Relaxed point defects in Sr2Hf3O8 (C2/m)

Each is one defect in a periodic cell, named by the atoms that it adds and removes. Nearby atoms may have rearranged, and its site needn't be the most stable one. Unless it was free, the lattice is the bulk crystal's, which may come from another functional.

One interstitial Li atom (Hf30LiO80Sr20, charge +1), relaxed in r2SCAN:
131
Lattice="-9.9354 -6.5154 -5.0918 -9.9354 6.5154 -5.0918 9.777 -3.2577 -10.2054" pbc="T T T"
O -9.756 -3.248 -18.323
Hf -5.187 -4.799 -17.872
O -6.43 -3.219 -17.636
Sr -2.678 -6.514 -16.19
Sr -8.39 -3.247 -16.104
Sr -2.442 0 -16.066
O -4.733 -5.104 -15.873
O -10.579 -1.83 -15.866
O -4.642 -1.414 -15.831
O -4.642 1.416 -15.829
Li -0.163 -6.536 -15.29
Hf -12.019 -3.244 -15.293
Hf -6.069 0.001 -15.27
O -1.517 -8.242 -14.788
O -1.523 -4.785 -14.787
O -7.545 -5.105 -14.731
O -1.594 -1.901 -14.74
O -13.436 -1.839 -14.736
O -7.492 -1.406 -14.728
O -1.597 1.902 -14.74
Sr -3.802 -3.285 -14.485
Sr -9.708 -0.002 -14.445
O -5.759 -6.516 -13.239
O 0.17 -6.516 -13.169
O -11.671 -3.252 -13.229
O 0.18 -3.27 -13.231
O -5.733 -0.001 -13.203
O -5.75 -3.267 -12.968
O -11.677 -0.006 -12.957
O 0.159 0 -13.015
Hf 4.749 -1.718 -12.78
Hf -1.126 -1.552 -12.754
Hf -1.129 1.55 -12.753
Hf -1.121 -8.063 -12.747
Hf -1.122 -4.968 -12.749
Hf -7.061 -4.803 -12.744
Hf -7.044 -1.718 -12.738
Hf -12.986 -1.541 -12.743
Hf -7.044 1.712 -12.729
O -2.404 -6.516 -12.492
O -8.353 -3.253 -12.524
O 3.506 -3.297 -12.542
O -14.279 0.008 -12.513
O -2.426 -0.002 -12.544
O 3.549 -6.514 -12.252
O -2.427 -3.289 -12.285
O -8.359 -0.007 -12.252
O 3.448 -0.002 -12.297
O -2.428 3.289 -12.288
Sr -4.392 -6.511 -11.01
Sr -10.321 -3.257 -11.035
Sr 1.547 -3.27 -11.011
Sr -16.228 0.027 -10.996
Sr -4.381 -0.006 -10.999
O -6.603 -5.1 -10.754
O -0.641 -4.689 -10.776
O -12.538 -1.853 -10.753
O -0.668 -1.856 -10.777
O 5.204 -1.414 -10.781
O -0.673 1.856 -10.776
O -6.594 -1.42 -10.745
O -6.601 1.399 -10.737
O -12.485 1.846 -10.75
Hf -8.018 -6.503 -10.191
Hf -2.076 -3.273 -10.198
Hf -8.011 -0.016 -10.188
Hf 3.781 -0.002 -10.215
O -15.389 -1.845 -9.651
O -3.494 1.857 -9.652
O -9.454 -5.087 -9.614
O 2.444 -5.108 -9.629
O -3.492 -4.675 -9.635
O -3.485 -1.861 -9.642
O -9.45 -1.43 -9.614
O 2.391 -1.415 -9.633
O -9.422 1.4 -9.613
O -15.297 1.847 -9.609
Sr -5.703 -3.263 -9.378
Sr 6.13 -3.23 -9.388
Sr -11.64 -0.012 -9.377
Sr 0.2 0.001 -9.39
Sr -5.713 3.262 -9.39
O -7.667 -6.486 -8.104
O -13.644 -3.259 -8.138
O -1.719 -3.265 -8.135
O -7.667 -0.033 -8.101
O -13.542 3.259 -8.092
O -7.69 -3.26 -7.895
O 4.184 -3.25 -7.859
O -1.745 0.006 -7.877
O -13.601 -0.039 -7.846
O -7.669 3.257 -7.845
Hf -3.031 -1.548 -7.654
Hf -3.05 1.544 -7.66
Hf -3.033 -4.971 -7.645
Hf -8.973 -4.807 -7.641
Hf -8.974 -1.713 -7.64
Hf 2.872 -1.711 -7.644
Hf -14.844 1.541 -7.61
Hf -8.966 1.706 -7.635
Hf -8.968 4.807 -7.635
O 1.586 -3.265 -7.42
O -4.343 -0.01 -7.439
O -10.254 3.256 -7.375
O -10.264 -3.26 -7.222
O -4.335 -3.258 -7.15
O -10.275 -0.012 -7.158
O 1.561 0.005 -7.162
O -4.362 3.257 -7.186
Sr -0.359 -3.26 -5.908
Sr -6.289 -0.028 -5.91
O -2.549 -1.844 -5.665
O 3.326 -1.399 -5.655
O -2.603 1.849 -5.668
O -8.573 -4.989 -5.601
O -8.571 -1.527 -5.603
O -8.499 1.355 -5.649
O -8.5 5.157 -5.649
Hf -9.936 -6.501 -5.091
Hf -3.939 -3.256 -5.083
Hf -9.935 -0.018 -5.093
Hf -4.026 3.256 -5.12
O -5.452 1.841 -4.56
O -5.361 -1.844 -4.517
O 0.51 -1.404 -4.521
Sr -1.706 0.011 -4.286
Sr -7.652 3.256 -4.323
Sr -7.417 -3.256 -4.202
O -3.665 0.039 -2.755
Hf -4.908 -1.541 -2.518
O -0.339 0.009 -2.066
